Relaxed point defects in AsAlZn4S4 (I-4)

Each is one defect in a periodic cell, named by the atoms that it adds and removes. Nearby atoms may have rearranged, and its site needn't be the most stable one. Unless it was free, the lattice is the bulk crystal's, which may come from another functional.

P in place of one S atom (Al5As5PS19Zn20, charge +1), relaxed in r2SCAN:
50
Lattice="-4.3145 -4.3145 -8.1769 0 8.629 -5.4513 8.629 0 -5.4513" pbc="T T T"
S 3.508 1.674 -16.404
Zn 5.273 2.558 -15.129
Zn 1.721 0.902 -15.004
Al 0.08 4.365 -14.96
As 4.708 4.509 -13.845
S 2.641 -0.795 -13.651
S 1.067 2.774 -13.659
Al 4.3 0.06 -12.361
Zn -2.643 5.205 -12.363
Zn 0.883 -1.721 -12.3
Zn -0.686 1.683 -12.35
Zn 2.848 3.617 -12.186
Zn 6.132 5.262 -11.753
S 5.089 -1.599 -11.081
S -1.665 3.398 -11.103
S 3.549 1.72 -10.98
S 1.706 -3.458 -10.86
As 0.059 -0.014 -10.931
S 1.592 5.126 -10.798
S 5.002 7 -10.787
S 6.989 3.407 -10.737
Zn 3.47 -2.472 -9.621
Zn -1.669 -0.834 -9.566
Zn 1.749 0.876 -9.575
Al -0.178 4.18 -9.574
Zn 6.882 7.769 -9.502
Zn 5.161 2.561 -9.435
Zn 3.322 6.002 -9.422
P -1.675 5.615 -8.373
S -0.809 -2.626 -8.217
S -2.624 0.86 -8.186
S 0.781 2.603 -8.218
S 2.631 -0.827 -8.131
S 5.927 0.785 -8.109
As 4.301 4.317 -8.134
S 2.687 7.844 -8.052
Zn 7.737 1.744 -6.875
Zn 0.831 -1.713 -6.762
Al 4.276 -0.013 -6.789
Zn -0.842 1.639 -6.767
Zn 2.581 3.38 -6.85
Zn 1.139 7.021 -6.511
As 8.517 0.02 -5.481
S 3.469 1.64 -5.46
S 1.695 5.075 -5.424
As -0.058 -0.073 -5.332
Zn -1.849 -0.97 -4.057
Zn 1.693 0.849 -4.064
Al 0.043 4.302 -4.048
S 0.856 2.653 -2.732

P in place of one S atom (Al10As10PS39Zn40, charge -1), relaxed in r2SCAN:
100
Lattice="8.629 8.629 5.4513 -8.629 0 10.9026 12.9435 -4.3145 2.7256" pbc="T T T"
As 0.002 0 0.009
Zn 1.712 0.861 1.389
S 7.817 -2.661 2.691
S 2.658 -0.836 2.745
S 5.983 0.799 2.742
Zn 9.488 -1.717 4.109
Al 4.299 0.026 4.111
Al 12.939 -0.007 4.085
Zn 7.735 1.722 4.101
Zn 2.642 3.376 4.136
Zn 6.016 5.168 4.065
S 5.147 -1.684 5.401
S 13.75 -1.643 5.409
P 3.489 1.685 5.445
S 12.126 1.655 5.413
S 10.285 -3.502 5.497
As -0.012 -0.007 5.487
As 8.617 0.003 5.453
S 6.989 3.525 5.483
S 10.295 5.124 5.479
Zn 12.105 -2.609 6.831
Zn -1.733 -0.865 6.815
Zn 6.884 -0.855 6.805
Zn 1.786 0.883 6.75
Zn 10.341 0.855 6.806
Zn 5.125 2.582 6.766
Zn 13.806 2.585 6.83
Al 8.63 4.32 6.81
Al 17.255 4.306 6.819
Zn 12.07 6.034 6.824
Zn 6.909 7.765 6.811
S 7.819 -2.648 8.146
S 0.795 2.659 8.15
S 9.445 2.66 8.145
S 18.068 2.654 8.145
S 7.821 5.978 8.145
S 2.653 -0.843 8.223
S 11.29 -0.812 8.213
S -2.662 0.818 8.224
S 5.979 0.814 8.235
S 14.599 0.826 8.209
As 4.351 4.312 8.191
As 12.947 4.314 8.166
Zn 6.031 -3.448 9.528
Zn 0.88 -1.723 9.546
Al -4.32 0.006 9.549
Al 4.311 -0.01 9.527
Al 12.959 0 9.54
Zn 7.761 1.709 9.549
Zn 2.601 3.451 9.5
Zn 11.233 3.456 9.529
Zn 6.037 5.193 9.547
Zn 14.662 5.169 9.533
Zn 9.498 6.94 9.55
Zn 9.5 -1.714 9.552
Zn -0.86 1.725 9.551
Zn 16.39 1.685 9.553
S 5.127 -1.663 10.875
As 0.002 -0.007 10.893
As 8.636 0.001 10.911
S -5.137 1.657 10.88
S 3.5 1.655 10.861
S 12.13 1.663 10.868
S -1.66 3.503 10.95
S 6.981 3.503 10.94
S 15.604 3.49 10.937
S 1.657 5.122 10.935
S 10.294 5.137 10.935
S 5.107 6.981 10.881
Zn 1.714 0.862 12.249
Zn 3.448 -2.605 12.277
Zn -1.712 -0.859 12.257
Zn 6.914 -0.869 12.257
Zn 10.356 0.861 12.261
Zn -3.456 2.599 12.302
Zn 5.175 2.6 12.259
Zn 13.811 2.594 12.276
Al 0.001 4.313 12.265
Al 8.639 4.325 12.259
Al 17.249 4.318 12.268
Zn 3.437 6.027 12.275
Zn 12.102 6.042 12.266
S 0.807 2.652 13.592
S 9.453 2.669 13.582
As 4.313 4.313 13.626
As 12.948 4.313 13.625
S -0.81 5.973 13.592
S 7.818 5.969 13.6
S 2.647 -0.815 13.658
S 5.965 0.816 13.653
S 2.654 7.817 13.67
Zn 7.772 1.723 14.98
Zn 2.593 3.442 14.978
Zn 11.233 3.449 14.98
Zn 6.031 5.175 14.985
Zn 0.859 6.91 15.007
As 8.599 0.017 16.343
S 5.125 6.97 16.316
S 6.969 3.5 16.388
S 10.285 5.115 16.394

P in place of one S atom (Al10As10PS39Zn40, atomic moments summing to 0.6 μB), relaxed in r2SCAN:
100
Lattice="8.629 8.629 5.4513 -8.629 0 10.9026 12.9435 -4.3145 2.7256" pbc="T T T"
Zn 1.716 0.856 1.346
S 7.816 -2.663 2.697
S 2.656 -0.84 2.716
S 5.981 0.8 2.75
As 4.301 4.305 2.742
Zn 9.486 -1.709 4.102
Al 4.296 0.003 4.078
Zn 7.748 1.717 4.107
Zn 2.557 3.405 4.113
Zn 6.023 5.158 4.106
S 5.128 -1.676 5.401
S 13.751 -1.638 5.378
As 0.043 0.015 5.423
P 3.398 1.684 5.392
S 12.121 1.663 5.404
S 10.3 -3.496 5.489
As 8.62 -0.001 5.458
S 6.948 3.487 5.508
S 10.278 5.116 5.473
Zn 12.096 -2.577 6.796
Zn -1.682 -0.858 6.832
Zn 6.889 -0.869 6.796
Zn 10.342 0.86 6.8
Zn 5.085 2.528 6.814
Zn 13.791 2.606 6.814
Al 8.621 4.299 6.806
Al 17.254 4.308 6.82
Zn 12.07 6.018 6.796
Zn 6.909 7.764 6.798
Zn 1.741 0.922 6.871
S 7.813 -2.66 8.142
S 9.442 2.653 8.146
S 7.821 5.971 8.137
S 2.649 -0.823 8.225
S 11.289 -0.816 8.207
S -2.655 0.814 8.204
S 5.974 0.803 8.231
S 14.586 0.841 8.204
S 0.778 2.677 8.173
S 18.062 2.651 8.151
As 4.322 4.307 8.181
As 12.941 4.321 8.167
Zn 6.025 -3.454 9.53
Zn 9.49 -1.714 9.542
Al -4.314 -0.005 9.538
Al 4.312 -0.007 9.548
Al 12.943 0.015 9.535
Zn 7.767 1.708 9.55
Zn 2.599 3.461 9.536
Zn 11.231 3.454 9.523
Zn 6.049 5.173 9.525
Zn 14.657 5.168 9.534
Zn 9.523 6.906 9.512
Zn 0.868 -1.723 9.562
Zn -0.892 1.721 9.567
Zn 16.38 1.7 9.552
S 5.124 -1.665 10.876
As -0.007 -0.002 10.896
As 8.634 -0.004 10.905
S -5.126 1.655 10.865
S 3.494 1.657 10.87
S 12.123 1.666 10.872
S 6.974 3.497 10.934
S 15.607 3.495 10.946
S 1.658 5.134 10.946
S 10.289 5.132 10.934
S 5.172 6.981 10.864
S -1.67 3.507 10.958
Zn 3.444 -2.604 12.276
Zn -1.712 -0.868 12.261
Zn 6.914 -0.869 12.251
Zn 1.703 0.864 12.254
Zn 10.345 0.86 12.26
Zn -3.457 2.582 12.294
Zn 5.176 2.6 12.265
Zn 13.804 2.6 12.28
Al -0.004 4.318 12.277
Al 8.635 4.309 12.258
Al 17.264 4.319 12.264
Zn 3.465 6.033 12.273
Zn 12.09 6.036 12.27
S 9.433 2.65 13.6
S 0.804 2.653 13.595
As 4.322 4.314 13.624
As 12.936 4.315 13.631
S -0.832 5.969 13.605
S 7.829 5.973 13.589
S 2.642 -0.814 13.652
S 5.971 0.815 13.653
S 2.659 7.812 13.661
Al 4.298 0.01 14.968
Zn 7.746 1.712 15.008
Zn 11.223 3.445 14.983
Zn 2.595 3.45 14.969
Zn 6.037 5.177 14.976
Zn 0.859 6.906 15.001
S 5.134 6.966 16.311
As -0.004 8.625 16.349
S 6.967 3.502 16.389
S 10.282 5.119 16.393
